Computed properties of Cs3K2AuSb2 (R-3m)

This crystal was built from Cs3K2AuAs2 (R-3m; itself a constructed crystal) by replacing As by Sb.

Structure relaxed by HSE06 in the program VASP. Also run on that structure: SCAN (VASP). Relaxed separately: r2SCAN (VASP) and the machine-learned potential PET-OMat-S.

Computing times, on virtual CPUs of a shared AMD EPYC server
Method | k-points | One run
HSE06 (VASP) | 3×3×3 | 6.4 min on 8 CPUs
r2SCAN (VASP) | 5×5×5 | 4.9 min on 1 CPU
SCAN (VASP) | 5×5×5 | 5.9 min on 1 CPU
mTASK (VASP) | 5×5×5 | 25 min on 1 CPU
PET-OMat-S | n/a | under 1 s on 1 CPU
One run is the wall time to compute the 8-atom cell from scratch, at fixed geometry with those k-points, plus any analysis of its bands, orbitals and charges, which differs between methods. Semilocal runs correct the energies, forces and stresses of HSE06 (VASP) for a coarse k-mesh, and a single run's time leaves them out.

Spin-orbit coupling is left out of the properties listed below, though the crystal holds Sb. The HSE06 k-mesh is coarse, which can put its gap about 0.05 eV off.

Band gap (eV): HSE06 gives 1.57, r2SCAN gives 1.51, SCAN gives 1.35
Formation energy (eV/atom): HSE06 gives −0.531, r2SCAN gives −0.630, PET-OMat-S gives −0.490
Volume per atom (Å³): HSE06 gives 42.02, r2SCAN gives 41.47, PET-OMat-S gives 42.73
Bulk modulus (GPa): PET-OMat-S gives 14
Harmonic-mean electron mass (m_e): r2SCAN gives 0.229
Harmonic-mean hole mass (m_e): r2SCAN gives 0.97

In HSE06 the gap is indirect. mTASK in the program VASP disagrees on the band gap, giving 2.74 eV. Local-orbital vdW-DF2 in the program SIESTA disagrees on the band gap, giving 0.85 eV.

At 0 K, PET-OMat-S finds no imaginary vibration in a supercell of 32 atoms.

Trigonal, R-3m (No. 166, hexagonal axes), with a = 6.284 Å, c = 29.493 Å
K 6c (0, 0, 0.2850)
Sb 6c (0, 0, 0.4093)
Cs 3a (0, 0, 0), 6c (0, 0, 0.1365)
Au 3b (0, 0, 1/2)